Relaxed structures from a DFT study of Sb on Au's site at the intrinsic stacking fault on (111) in Au (Fm-3m)

They can include metastable forms, forms that only their symmetry keeps from distorting, and reference structures, such as a clean host or a free molecule. Many lattices were held, and may come from another functional. Learned potentials proposed many of the starting structures, and made any amorphous part.

A periodic cell with the fault and a point defect at one site (131 Au and 1 Sb atoms), relaxed in r2SCAN:
132
Lattice="8.7537 -5.054 0 0 10.108 0 0 0 26.2549" pbc="T T T"
Au 8.753 -3.369 2.35
Au 2.919 1.685 2.35
Au 1.459 9.265 2.35
Au 5.836 -3.37 2.355
Au 4.377 -0.843 2.353
Au 7.295 -0.842 2.355
Au 5.836 1.684 2.355
Au 1.459 4.212 2.353
Au 4.376 4.212 2.355
Au 7.294 4.211 2.353
Au -0.001 6.739 2.355
Au 2.919 6.739 2.355
Au 7.294 -4.211 4.729
Au 5.831 -1.682 4.731
Au 8.753 -1.685 4.729
Au 1.459 0.842 4.723
Au 4.377 0.843 4.729
Au 7.295 0.842 4.735
Au 2.919 3.369 4.729
Au 5.84 3.372 4.731
Au 1.459 5.891 4.731
Au 4.377 5.896 4.735
Au 0.001 8.422 4.729
Au 2.917 8.422 4.729
Au 7.286 -2.522 7.101
Au 0 0 7.103
Au 2.918 0 7.103
Au 5.832 0.003 7.114
Au 8.753 -0.005 7.114
Au 1.459 2.527 7.103
Au 4.385 2.532 7.101
Au 7.3 2.528 7.114
Au 2.919 5.049 7.114
Au 5.839 5.057 7.114
Au 1.459 7.571 7.101
Au 4.372 7.582 7.114
Au 5.827 -3.362 9.491
Au 8.737 -3.36 9.472
Au 4.37 -0.838 9.501
Au 7.283 -0.838 9.491
Au 2.935 1.694 9.472
Au 5.845 1.692 9.491
Au 1.459 4.204 9.501
Au 4.388 4.216 9.491
Au 7.302 4.216 9.501
Au 0.002 6.727 9.491
Au 2.916 6.727 9.491
Au 1.459 9.246 9.472
Au 5.827 -1.679 11.902
Au 8.725 -1.653 11.905
Sb 1.459 0.842 11.926
Au 7.295 0.842 11.902
Au 4.418 0.852 11.905
Au 8.741 3.329 11.905
Au 2.947 3.401 11.905
Au 5.845 3.375 11.902
Au 1.459 5.886 11.902
Au 4.377 5.896 11.902
Au 7.253 5.906 11.905
Au 2.931 8.383 11.905
Au 5.824 -3.36 14.325
Au 4.37 -0.838 14.32
Au 7.281 -0.837 14.325
Au 5.848 1.694 14.325
Au 1.459 4.204 14.32
Au 4.391 4.217 14.325
Au 7.302 4.216 14.32
Au 0.002 6.724 14.325
Au 2.916 6.724 14.325
Au 8.731 -3.356 14.354
Au 2.94 1.698 14.354
Au 1.459 9.24 14.354
Au 2.924 -1.689 16.722
Au 5.836 -1.685 16.716
Au 1.459 0.842 16.724
Au 4.383 0.839 16.722
Au 7.295 0.842 16.72
Au 0 3.376 16.722
Au 2.918 3.376 16.722
Au 5.835 3.369 16.716
Au 8.748 3.365 16.722
Au 1.459 5.897 16.716
Au 4.377 5.896 16.72
Au 7.288 5.893 16.722
Au 4.378 -2.527 19.098
Au 7.295 -2.527 19.095
Au 0 0 19.098
Au 2.917 0 19.098
Au 5.837 -0.001 19.098
Au 1.459 2.526 19.098
Au 4.377 2.527 19.095
Au 7.294 2.527 19.098
Au 0 5.055 19.098
Au 2.918 5.055 19.098
Au 5.835 5.053 19.098
Au 1.459 7.581 19.095
Au 5.837 -3.37 21.474
Au 1.459 -0.843 21.476
Au 4.376 -0.842 21.474
Au 7.296 -0.843 21.474
Au -0.001 1.685 21.476
Au 2.919 1.685 21.476
Au 5.835 1.684 21.474
Au 1.459 4.211 21.474
Au 4.375 4.211 21.474
Au 7.296 4.212 21.474
Au 0 6.74 21.474
Au 2.918 6.74 21.474
Au 7.294 -4.212 23.854
Au 2.918 -1.686 23.854
Au 5.835 -1.684 23.85
Au 1.459 0.842 23.851
Au 4.378 0.842 23.854
Au 7.295 0.842 23.853
Au -0.001 3.37 23.854
Au 2.918 3.37 23.854
Au 5.836 3.37 23.85
Au 1.459 5.896 23.85
Au 4.377 5.896 23.853
Au 0 8.422 23.854
Au 4.376 -2.526 26.23
Au 7.293 -2.526 26.23
Au 0.001 0 26.228
Au 2.917 0 26.228
Au 5.835 0 26.23
Au 1.459 2.526 26.228
Au 4.379 2.528 26.23
Au 7.295 2.528 26.23
Au 0.001 5.053 26.23
Au 2.917 5.053 26.23
Au 5.837 5.054 26.23
Au 1.459 7.579 26.23

A periodic cell with the fault and a point defect at one site (131 Au and 1 Sb atoms), relaxed in r2SCAN:
132
Lattice="8.7537 -5.054 0 0 10.108 0 0 0 26.2549" pbc="T T T"
Au 8.752 -3.368 2.346
Au 4.377 -0.844 2.346
Au 7.289 -0.839 2.348
Au 2.918 1.685 2.337
Au 5.837 1.686 2.346
Au 1.457 4.212 2.346
Au 4.379 4.212 2.346
Au 7.3 4.215 2.348
Au 2.918 6.732 2.348
Au 1.459 9.264 2.346
Au 5.836 -3.369 2.351
Au 0 6.739 2.351
Au 7.298 -4.207 4.731
Au 5.83 -1.684 4.731
Au 8.743 -1.678 4.717
Au 1.459 0.842 4.716
Au 4.377 0.842 4.716
Au 7.291 0.847 4.731
Au 2.918 3.37 4.716
Au 5.847 3.376 4.717
Au 1.456 5.891 4.731
Au 4.379 5.891 4.731
Au 0.006 8.424 4.731
Au 2.918 8.41 4.717
Au 7.287 -2.521 7.111
Au 0.003 0.002 7.113
Au 2.918 -0.02 7.082
Au 5.833 0.002 7.113
Au 8.745 0.004 7.111
Au 1.441 2.537 7.082
Au 4.395 2.537 7.082
Au 7.303 2.533 7.111
Au 2.918 5.051 7.113
Au 5.845 5.058 7.111
Au 1.46 7.571 7.111
Au 4.376 7.571 7.111
Au 5.836 -3.369 9.509
Au 8.719 -3.368 9.512
Au 4.393 -0.873 9.512
Au 7.294 -0.842 9.51
Sb 2.918 1.685 9.531
Au 5.871 1.686 9.512
Au 1.44 4.241 9.512
Au 4.395 4.241 9.512
Au 7.296 4.212 9.51
Au 0 6.739 9.509
Au 2.918 6.737 9.51
Au 1.442 9.235 9.512
Au 2.918 -1.685 11.92
Au 5.845 -1.69 11.92
Au 7.304 0.837 11.92
Au 0 3.37 11.92
Au 5.836 3.37 11.92
Au 8.744 3.364 11.92
Au 1.459 5.907 11.92
Au 4.377 5.907 11.92
Au 7.285 5.891 11.92
Au 1.436 0.829 11.955
Au 4.4 0.829 11.955
Au 2.918 3.395 11.955
Au 5.836 -3.369 14.327
Au 8.747 -3.364 14.331
Au 4.375 -0.851 14.331
Au 7.288 -0.838 14.324
Au 2.918 1.685 14.335
Au 5.842 1.69 14.331
Au 1.451 4.214 14.331
Au 4.385 4.214 14.331
Au 7.301 4.215 14.324
Au 0 6.739 14.327
Au 2.918 6.731 14.324
Au 1.461 9.257 14.331
Au 7.295 -4.211 16.716
Au 5.835 -1.685 16.716
Au 8.752 -1.683 16.713
Au 1.459 0.842 16.715
Au 4.377 0.842 16.715
Au 7.295 0.843 16.716
Au 2.918 3.369 16.715
Au 5.838 3.371 16.713
Au 1.458 5.896 16.716
Au 4.378 5.896 16.716
Au 0.001 8.423 16.716
Au 2.918 8.421 16.713
Au 4.377 -2.526 19.091
Au 7.295 -2.527 19.091
Au 0.001 0.001 19.09
Au 2.918 -0.001 19.093
Au 5.835 0.001 19.09
Au 1.458 2.528 19.093
Au 4.378 2.528 19.093
Au 7.294 2.527 19.091
Au 0.001 5.054 19.091
Au 2.918 5.053 19.09
Au 5.835 5.054 19.091
Au 1.459 7.582 19.091
Au 5.836 -3.369 21.47
Au 1.458 -0.843 21.47
Au 4.377 -0.843 21.47
Au 7.295 -0.842 21.467
Au -0.001 1.684 21.47
Au 2.918 1.685 21.466
Au 5.837 1.684 21.47
Au 1.459 4.212 21.47
Au 4.377 4.212 21.47
Au 7.295 4.212 21.467
Au 0 6.739 21.47
Au 2.918 6.739 21.467
Au 7.296 -4.211 23.848
Au 5.835 -1.684 23.848
Au 8.751 -1.683 23.846
Au 1.46 0.843 23.844
Au 4.376 0.843 23.844
Au 7.294 0.843 23.848
Au 2.918 3.369 23.844
Au 5.838 3.371 23.846
Au 1.459 5.895 23.848
Au 4.377 5.895 23.848
Au 0.001 8.424 23.848
Au 2.918 8.42 23.846
Au 4.377 -2.527 26.227
Au 7.295 -2.527 26.227
Au 0.001 0.001 26.223
Au 2.918 -0.002 26.221
Au 5.834 0.001 26.223
Au 1.458 2.528 26.221
Au 4.378 2.528 26.221
Au 7.295 2.527 26.227
Au 0 5.054 26.227
Au 2.918 5.052 26.223
Au 5.836 5.054 26.227
Au 1.459 7.581 26.227

A periodic cell with the fault and a point defect at one site (131 Au and 1 Sb atoms), relaxed in r2SCAN:
132
Lattice="8.7537 -5.054 0 0 10.108 0 0 0 26.2549" pbc="T T T"
Au 5.828 -3.365 2.335
Au 1.46 -0.843 2.334
Au 4.376 -0.84 2.344
Au 7.293 -0.844 2.344
Au 0 1.686 2.334
Au 2.925 1.689 2.335
Au 5.839 1.684 2.344
Au 1.461 4.21 2.344
Au 4.378 4.214 2.344
Au 7.293 4.211 2.334
Au 0 6.73 2.335
Au 2.915 6.738 2.344
Au 7.276 -4.201 4.699
Au 2.92 -1.686 4.726
Au 5.83 -1.681 4.727
Au 4.383 0.845 4.727
Au 7.294 0.835 4.727
Au 1.477 0.853 4.699
Au 0 3.372 4.726
Au 2.924 3.373 4.727
Au 5.833 3.368 4.726
Au 1.46 5.889 4.727
Au 4.37 5.899 4.727
Au 0 8.402 4.699
Au 4.377 -2.527 7.127
Au 7.278 -2.497 7.128
Sb 0 0 7.13
Au 2.952 0 7.128
Au 5.836 0 7.127
Au 4.377 2.527 7.127
Au 7.278 2.497 7.128
Au 1.476 2.557 7.128
Au 0 5.054 7.127
Au 2.918 5.054 7.127
Au 5.802 5.054 7.128
Au 1.476 7.551 7.128
Au 5.833 -3.368 9.528
Au 4.384 -0.845 9.527
Au 7.294 -0.835 9.527
Au 2.921 1.686 9.528
Au 5.83 1.68 9.527
Au 1.46 4.219 9.527
Au 4.37 4.209 9.527
Au 0 6.735 9.528
Au 2.924 6.734 9.527
Au 1.478 -0.853 9.556
Au 0 1.706 9.556
Au 7.276 4.201 9.556
Au 7.294 -4.211 11.93
Au 2.926 -1.69 11.929
Au 5.839 -1.684 11.921
Au 1.46 0.843 11.93
Au 4.376 0.839 11.921
Au 7.293 0.845 11.921
Au 0 3.379 11.929
Au 2.915 3.37 11.921
Au 5.827 3.364 11.929
Au 1.461 5.899 11.921
Au 4.378 5.893 11.921
Au 0 8.422 11.93
Au 5.834 -3.368 14.323
Au 1.459 -0.842 14.325
Au 4.377 -0.841 14.324
Au 7.294 -0.842 14.324
Au 0 1.685 14.325
Au 2.92 1.686 14.323
Au 5.837 1.684 14.324
Au 1.46 4.212 14.324
Au 4.376 4.213 14.324
Au 7.295 4.212 14.325
Au 0 6.737 14.323
Au 2.917 6.738 14.324
Au 7.294 -4.211 16.712
Au 2.917 -1.684 16.71
Au 5.837 -1.685 16.71
Au 1.46 0.843 16.712
Au 4.376 0.842 16.71
Au 7.295 0.843 16.71
Au 0 3.368 16.71
Au 2.917 3.369 16.71
Au 5.837 3.37 16.71
Au 1.459 5.897 16.71
Au 4.377 5.896 16.71
Au 0 8.423 16.712
Au 4.377 -2.527 19.086
Au 7.295 -2.526 19.088
Au 0 0 19.086
Au 2.918 0 19.088
Au 5.836 0 19.088
Au 1.459 2.528 19.088
Au 4.376 2.527 19.086
Au 7.294 2.527 19.088
Au 0 5.055 19.086
Au 2.918 5.054 19.088
Au 5.835 5.054 19.088
Au 1.46 7.581 19.088
Au 5.835 -3.369 21.464
Au 1.458 -0.842 21.463
Au 4.376 -0.842 21.465
Au 7.295 -0.843 21.465
Au 0 1.684 21.463
Au 2.919 1.685 21.464
Au 5.836 1.685 21.465
Au 1.459 4.211 21.465
Au 4.377 4.212 21.465
Au 7.295 4.212 21.463
Au 0 6.737 21.464
Au 2.917 6.739 21.465
Au 7.294 -4.211 23.839
Au 2.917 -1.684 23.84
Au 5.836 -1.685 23.842
Au 1.46 0.843 23.839
Au 4.377 0.842 23.842
Au 7.295 0.843 23.842
Au 0 3.368 23.84
Au 2.918 3.369 23.842
Au 5.837 3.37 23.84
Au 1.459 5.897 23.842
Au 4.377 5.896 23.842
Au 0 8.422 23.839
Au 4.374 -2.525 26.218
Au 7.294 -2.526 26.217
Au 0 0 26.212
Au 2.919 0 26.217
Au 5.836 0 26.219
Au 1.46 2.528 26.217
Au 4.38 2.529 26.218
Au 7.294 2.526 26.217
Au 0 5.05 26.218
Au 2.918 5.054 26.219
Au 5.834 5.054 26.217
Au 1.459 7.58 26.217

A periodic cell with the fault and a point defect at one site (131 Au and 1 Sb atoms), relaxed in r2SCAN:
132
Lattice="8.7537 -5.054 0 0 10.108 0 0 0 26.2549" pbc="T T T"
Au 5.836 -3.369 2.361
Au 8.72 -3.369 2.361
Au 4.394 -0.872 2.361
Au 7.295 -0.842 2.361
Sb 2.918 1.685 2.362
Au 5.87 1.685 2.361
Au 1.442 4.241 2.361
Au 4.394 4.241 2.361
Au 7.295 4.212 2.361
Au 0 6.739 2.361
Au 2.918 6.739 2.361
Au 1.442 9.236 2.361
Au 5.842 -1.689 4.761
Au 8.751 -1.683 4.761
Au 1.441 0.832 4.789
Au 4.395 0.832 4.789
Au 7.301 0.839 4.761
Au 2.918 3.39 4.789
Au 5.839 3.371 4.761
Au 8.748 3.365 4.761
Au 1.458 5.904 4.761
Au 4.377 5.904 4.761
Au 7.288 5.893 4.761
Au 2.918 8.42 4.761
Au 4.379 -2.525 7.144
Au 7.296 -2.53 7.144
Au 7.294 2.524 7.144
Au 0.003 5.055 7.144
Au 5.833 5.055 7.144
Au 1.457 7.583 7.144
Au 2.918 -0.002 7.154
Au 5.843 -0.004 7.153
Au 1.457 2.528 7.154
Au 4.378 2.528 7.154
Au 8.746 5.05 7.153
Au 2.918 5.063 7.153
Au 5.836 -3.369 9.523
Au 8.752 -3.37 9.525
Au 4.378 -0.843 9.525
Au 7.298 -0.844 9.525
Au 2.918 1.685 9.531
Au 5.837 1.684 9.525
Au 1.458 4.213 9.525
Au 4.377 4.213 9.525
Au 7.292 4.21 9.525
Au 0 6.739 9.523
Au 2.918 6.742 9.525
Au 1.458 9.264 9.525
Au 7.295 -4.211 11.911
Au 2.918 -1.684 11.912
Au 5.835 -1.684 11.911
Au 1.458 0.842 11.913
Au 4.377 0.842 11.913
Au 7.294 0.842 11.911
Au 0.001 3.369 11.912
Au 2.918 3.37 11.913
Au 5.835 3.369 11.912
Au 1.459 5.896 11.911
Au 4.377 5.896 11.911
Au 0 8.424 11.911
Au 5.836 -3.369 14.312
Au 1.458 -0.843 14.312
Au 4.377 -0.843 14.312
Au 7.296 -0.843 14.311
Au -0.001 1.684 14.312
Au 2.918 1.685 14.31
Au 5.836 1.684 14.312
Au 1.459 4.212 14.312
Au 4.377 4.212 14.312
Au 7.294 4.211 14.311
Au 0 6.739 14.312
Au 2.918 6.74 14.311
Au 7.295 -4.211 16.699
Au 5.835 -1.684 16.699
Au 8.753 -1.684 16.699
Au 1.46 0.843 16.698
Au 4.376 0.843 16.698
Au 7.294 0.842 16.699
Au 2.918 3.369 16.698
Au 5.837 3.37 16.699
Au 1.459 5.896 16.699
Au 4.377 5.896 16.699
Au 0 8.424 16.699
Au 2.918 8.422 16.699
Au 4.377 -2.527 19.077
Au 7.295 -2.527 19.077
Au 0.001 0.001 19.075
Au 2.918 -0.001 19.074
Au 5.835 0.001 19.075
Au 1.458 2.527 19.074
Au 4.378 2.527 19.074
Au 7.294 2.527 19.077
Au 0 5.054 19.077
Au 2.918 5.053 19.075
Au 5.836 5.054 19.077
Au 1.459 7.581 19.077
Au 2.918 1.685 21.446
Au 5.836 -3.369 21.454
Au 8.752 -3.369 21.452
Au 4.377 -0.844 21.452
Au 7.292 -0.841 21.452
Au 5.837 1.685 21.452
Au 1.458 4.213 21.452
Au 4.378 4.213 21.452
Au 7.298 4.213 21.452
Au 0 6.739 21.454
Au 2.918 6.735 21.452
Au 1.458 9.264 21.452
Au 7.296 -4.209 23.833
Au 5.833 -1.685 23.833
Au 8.746 -1.68 23.824
Au 1.457 0.841 23.823
Au 4.378 0.841 23.823
Au 7.294 0.845 23.833
Au 2.918 3.371 23.823
Au 5.843 3.374 23.824
Au 1.457 5.894 23.833
Au 4.379 5.894 23.833
Au 0.003 8.423 23.833
Au 2.918 8.414 23.824
Au 7.288 -2.524 26.216
Au 2.918 -0.021 26.188
Au 5.839 -0.002 26.215
Au 8.748 0.004 26.216
Au 1.441 2.538 26.188
Au 4.395 2.538 26.188
Au 7.301 2.53 26.216
Au 2.918 5.057 26.215
Au 5.842 5.058 26.216
Au 8.751 5.052 26.215
Au 1.458 7.574 26.216
Au 4.377 7.574 26.216

A periodic cell with the fault and a point defect at one site (131 Au and 1 Sb atoms), relaxed in r2SCAN:
132
Lattice="8.7537 -5.054 0 0 10.108 0 0 0 26.2549" pbc="T T T"
Au 5.833 -3.368 2.379
Au 1.478 -0.853 2.407
Au 4.384 -0.846 2.379
Au 7.294 -0.835 2.379
Au 0 1.706 2.407
Au 2.921 1.686 2.379
Au 5.83 1.68 2.379
Au 1.46 4.219 2.379
Au 4.37 4.208 2.379
Au 7.276 4.201 2.407
Au 0 6.735 2.379
Au 2.924 6.734 2.379
Au 7.293 -4.211 4.771
Au 2.926 -1.689 4.771
Au 5.839 -1.684 4.761
Au 1.461 0.843 4.771
Au 4.376 0.84 4.761
Au 7.293 0.844 4.761
Au 0 3.378 4.771
Au 2.915 3.37 4.761
Au 5.828 3.365 4.771
Au 1.461 5.898 4.761
Au 4.378 5.894 4.761
Au 0 8.421 4.771
Au 4.38 -2.529 7.142
Au 7.294 -2.526 7.143
Au 0 0 7.148
Au 2.919 0 7.143
Au 5.836 0 7.141
Au 1.459 2.528 7.143
Au 4.374 2.525 7.142
Au 7.294 2.526 7.143
Au 0 5.057 7.142
Au 2.918 5.054 7.141
Au 5.834 5.054 7.143
Au 1.46 7.58 7.143
Au 5.836 -3.37 9.519
Au 1.46 -0.843 9.52
Au 4.376 -0.842 9.518
Au 7.295 -0.843 9.518
Au 0 1.686 9.52
Au 2.917 1.684 9.519
Au 5.836 1.685 9.518
Au 1.459 4.211 9.518
Au 4.377 4.212 9.518
Au 7.294 4.211 9.52
Au 0 6.739 9.519
Au 2.918 6.739 9.518
Au 7.295 -4.212 11.907
Au 2.918 -1.685 11.907
Au 5.836 -1.685 11.906
Au 1.459 0.842 11.907
Au 4.377 0.843 11.906
Au 7.295 0.842 11.906
Au 0 3.369 11.907
Au 2.918 3.369 11.906
Au 5.836 3.369 11.907
Au 1.459 5.896 11.906
Au 4.377 5.897 11.906
Au 0 8.423 11.907
Au 5.836 -3.369 14.305
Au 1.459 -0.842 14.305
Au 4.377 -0.843 14.306
Au 7.295 -0.842 14.306
Au 0 1.685 14.305
Au 2.918 1.685 14.305
Au 5.836 1.685 14.306
Au 1.459 4.212 14.306
Au 4.377 4.211 14.306
Au 7.295 4.212 14.305
Au 0 6.739 14.305
Au 2.918 6.739 14.306
Au 7.294 -4.211 16.691
Au 2.917 -1.684 16.692
Au 5.836 -1.685 16.694
Au 1.46 0.843 16.691
Au 4.376 0.842 16.694
Au 7.295 0.843 16.694
Au 0 3.369 16.692
Au 2.918 3.369 16.694
Au 5.836 3.37 16.692
Au 1.459 5.897 16.694
Au 4.377 5.896 16.694
Au 0 8.422 16.691
Au 4.374 -2.525 19.069
Au 7.294 -2.526 19.069
Au 0 0 19.063
Au 2.919 0 19.069
Au 5.836 0 19.071
Au 1.46 2.528 19.069
Au 4.38 2.529 19.069
Au 7.294 2.526 19.069
Au 0 5.051 19.069
Au 2.918 5.054 19.071
Au 5.834 5.054 19.069
Au 1.459 7.58 19.069
Au 5.828 -3.365 21.441
Au 1.461 -0.843 21.44
Au 0 1.687 21.44
Au 2.926 1.689 21.441
Au 7.293 4.211 21.44
Au 0 6.73 21.441
Au 4.376 -0.84 21.45
Au 7.293 -0.844 21.45
Au 5.839 1.684 21.45
Au 1.461 4.21 21.45
Au 4.378 4.214 21.45
Au 2.915 6.738 21.45
Au 7.276 -4.201 23.805
Au 2.921 -1.686 23.832
Au 5.83 -1.68 23.833
Au 4.384 0.846 23.833
Au 7.294 0.835 23.833
Au 1.478 0.853 23.805
Au 0 3.373 23.832
Au 2.924 3.374 23.833
Au 5.833 3.368 23.832
Au 1.46 5.889 23.833
Au 4.37 5.9 23.833
Au 0 8.402 23.805
Au 4.377 -2.527 26.233
Au 7.278 -2.497 26.233
Sb 0 0 26.233
Au 2.952 0 26.233
Au 5.836 0 26.233
Au 4.377 2.527 26.233
Au 7.278 2.497 26.233
Au 1.476 2.557 26.233
Au 0 5.054 26.233
Au 2.918 5.054 26.233
Au 5.802 5.054 26.233
Au 1.476 7.551 26.233
